Relaxed structures from a DFT study of these cases:
- an O vacancy with added H and F near the interface of amorphous SiO2 on amorphous InGaZnO4 (model 2)
- an O vacancy near the interface of amorphous SiO2 on amorphous InGaZnO4 (model 2)

They can include metastable forms and reference structures, such as a clean host or a free molecule. Learned potentials proposed many of the starting structures, and made any amorphous part.

A periodic cell (FGa20HIn20O149Si35Zn20), relaxed in HSE06:
246
Lattice="11 0 0 0 11 0 0 0 26.7144" pbc="T T T"
O 6.944 1.427 0.13
In 8.318 5.715 0.058
In 0.006 9.049 0.12
Zn 9.005 1.164 0.211
O 3.544 9.089 0.156
O 7.216 3.914 0.54
Zn 10.688 3.545 0.63
O 6.677 6.878 0.743
O 6.808 9.458 0.934
Zn 5.881 0.129 0.96
O 9.739 10.571 0.987
Ga 2.547 10.559 1.121
Zn 2.695 7.6 1.256
O 9.786 7.883 1.393
Zn 2.321 2.592 1.736
O 3.968 6.263 1.716
O 4.231 0.055 1.812
O 9.491 2.411 1.755
O 1.472 9.204 1.826
O 0.97 4.098 2.04
O 9.039 5.344 2.057
O 1.626 0.878 2.169
In 8.502 9.248 2.284
Zn 10.546 0.763 2.434
Zn 10.715 6.537 2.35
In 7.886 3.433 2.596
In 5.726 6.658 2.608
O 1.497 6.85 2.946
O 3.495 3.354 2.988
In 2.843 5.276 3.2
O 6.592 2.019 3.381
O 7.459 7.641 3.454
Ga 4.556 10.27 3.477
O 8.917 10.831 3.537
O 6.75 5.071 3.638
Ga 1.632 8.6 3.643
O 3.533 8.763 3.724
In 0.073 3.626 3.837
Ga 8.485 5.989 3.803
O 6.351 10.195 3.772
Zn 4.792 2.4 4.014
O 0.14 1.651 4.23
Zn 1.903 0.837 4.273
Ga 7.344 0.673 4.429
O 9.141 4.06 4.372
O 4.435 6.262 4.422
O 10.066 6.7 4.411
O 3.855 0.623 4.511
O 0.913 10.016 4.618
Zn 10.078 0.101 5.139
O 1.535 4.661 5.082
Zn 6.879 8.683 5.112
Ga 5.729 5.137 5.32
Ga 3.709 7.717 5.458
O 1.783 7.786 5.541
O 8.617 1.341 5.641
O 4.559 3.657 5.588
O 5.029 9.001 5.973
Ga 2.762 3.63 6.121
In 0.242 6.35 6.101
O 6.634 6.71 6.121
O 8.308 9.558 6.096
O 6.17 0.948 6.232
O 2.33 1.826 6.241
In 9.012 3.237 6.38
O 7.043 4.209 6.386
In 4.319 0.042 6.51
Ga 1.087 9.488 6.459
O 10.986 10.974 6.915
O 3.948 6.682 7.03
O 9.545 5.302 7.08
Zn 6.153 2.675 7.249
Zn 7.862 0.374 7.277
Ga 7.733 5.776 7.298
O 2.692 9.877 7.255
Ga 0.879 1.494 7.381
O 10.859 3.011 7.367
O 10.864 8.325 7.432
Zn 5.557 7.719 7.487
Ga 9.043 8.821 7.567
O 2.792 4.116 7.879
O 8.04 2.262 8.11
O 1.048 6.096 8.149
Ga 2.943 5.949 8.35
O 8.202 7.378 8.326
O 4.422 0.577 8.574
Zn 10.954 4.512 8.591
O 8.366 10.099 8.775
Zn 3.326 2.507 8.858
O 1.658 1.441 9.047
O 5.38 3.043 8.972
O 7.161 5.241 9.036
O 5.418 8.706 9.055
Ga 0.645 7.804 9.209
In 3.546 9.673 9.153
O 2.551 7.731 9.545
Ga 8.604 2.669 9.785
O 4.13 5.737 9.793
Ga 8.688 6.156 9.785
Ga 5.619 4.634 9.866
O 0.485 9.541 10.043
Zn 9.827 10.555 10.008
O 9.964 1.49 10.15
O 9.482 4.365 10.086
O 10.303 7.048 10.198
In 7.037 8.931 10.275
In 5.264 1.298 10.387
Ga 0.698 1.969 10.493
O 3.703 2.604 10.837
O 1.078 3.772 10.814
O 7.34 2.088 11.045
O 3.489 10.539 11.034
Ga 3.687 7.052 11.131
O 7.863 7.104 11.148
O 6.085 10.588 11.292
O 8.722 9.705 11.499
Ga 2.761 3.885 11.65
O 5.853 4.724 11.693
In 1.577 10.071 11.724
Zn 10.608 4.649 11.829
O 5.291 7.824 11.866
O 0.923 1.053 12.055
O 2.986 5.655 12.237
In 9.662 7.912 12.198
O 2.716 8.243 12.281
In 7.625 0.364 12.4
Zn 6.82 3.323 12.574
In 6.68 6.363 12.724
In 4.412 9.619 12.723
O 10.793 6.273 12.778
Zn 1.458 7.035 13.184
O 0.317 9.004 13.293
O 6.137 1.769 13.422
O 10.312 3.314 13.4
O 2.622 3.392 13.422
O 8.024 4.614 13.382
In 0.979 2.061 13.828
O 8.185 7.522 13.781
O 2.417 10.493 13.764
O 8.873 0.534 13.91
O 5.561 10.436 14.206
In 3.471 5.059 14.255
Si 9.194 4.041 14.374
O 5.301 6.163 14.394
Si 1.139 9.826 14.463
Si 5.604 0.963 14.732
O 0.138 0.006 14.983
O 2.201 6.49 15.084
H 9.86 5.076 15.153
Si 9.508 10.85 15.184
O 4.16 1.506 15.251
Si 8.24 7.953 15.33
O 8.486 3.021 15.427
O 9.069 9.323 15.439
O 1.63 2.425 15.68
Si 5.353 7.153 15.709
O 4.095 8.17 15.654
O 1.505 8.908 15.731
O 6.689 8.016 15.817
O 6.628 1.212 15.975
Si 3.145 2.385 16.122
O 3.861 3.955 16.149
Si 2.568 7.751 16.056
O 8.96 6.907 16.332
Si 8.042 1.847 16.442
O 9.159 0.687 16.509
O 5.16 6.127 16.943
Si 4.659 4.676 17.425
O 2.545 7.525 17.641
O 3.121 1.974 17.669
O 5.885 3.776 17.884
Si 8.843 6.461 17.871
O 8.005 2.399 17.959
O 8.162 5.024 18.006
O 0.735 0.847 18.489
Si 7.364 3.74 18.55
O 10.293 6.448 18.548
O 3.653 4.844 18.648
F 7.928 7.507 18.623
Si 2.023 1.819 18.833
Si 2.649 7.951 19.198
O 1.442 3.242 19.333
O 3.024 9.5 19.432
O 9.906 9.812 19.422
Si 10.877 0.112 19.665
O 1.255 7.558 19.879
O 2.931 1.115 19.979
Si 10.929 6.676 20.018
O 3.766 7.086 19.958
Si 3.879 5.494 20.123
O 7.343 3.714 20.16
O 9.947 1.21 20.434
Si 2.608 10.633 20.524
Si 1.357 4.053 20.732
O 0.225 5.214 20.657
O 5.352 5.266 20.66
O 1.016 10.56 20.685
Si 9.388 9.101 20.827
O 9.922 7.583 20.895
O 2.76 4.806 21.052
O 7.794 9.137 21.135
Si 6.511 4.416 21.364
Si 9.416 0.729 21.896
O 1.103 2.929 21.861
O 7.801 0.635 22.034
O 9.895 10.149 22.005
O 3.273 10.459 21.952
O 7.412 5.424 22.212
O 5.803 3.292 22.269
O 5.72 9.931 22.427
Si 7.305 10.099 22.367
O 10.05 1.71 22.998
Si 4.42 10.636 23.046
Si 0.511 2.366 23.241
O 4.818 1.15 23.397
O 9.651 5.053 23.431
O 8.72 7.43 23.414
Si 8.25 5.878 23.517
Si 5.261 2.669 23.631
O 7.9 9.803 23.853
O 1.388 1.272 24.064
O 3.92 3.409 24.205
O 0.534 3.575 24.289
O 0.946 6.087 24.317
O 3.888 9.942 24.389
Si 10.794 4.971 24.539
Si 8.874 8.651 24.46
O 6.424 2.829 24.756
O 3.242 7.381 24.824
O 7.51 5.585 24.89
O 10.332 9.088 24.9
Si 2.073 6.427 25.421
Si 4.017 8.692 25.389
O 5.601 8.361 25.47
Si 1.204 1.311 25.687
Si 3.446 3.566 25.738
O 2.761 5.009 25.939
O 8.172 8.126 25.854
O 10.213 4.968 26.071
O 10.779 1.871 26.198
O 2.363 2.417 26.285
O 1.544 10.857 26.285
Si 6.336 2.888 26.374
O 1.332 7.192 26.627
Si 6.738 8.235 26.578
O 4.742 3.192 26.677
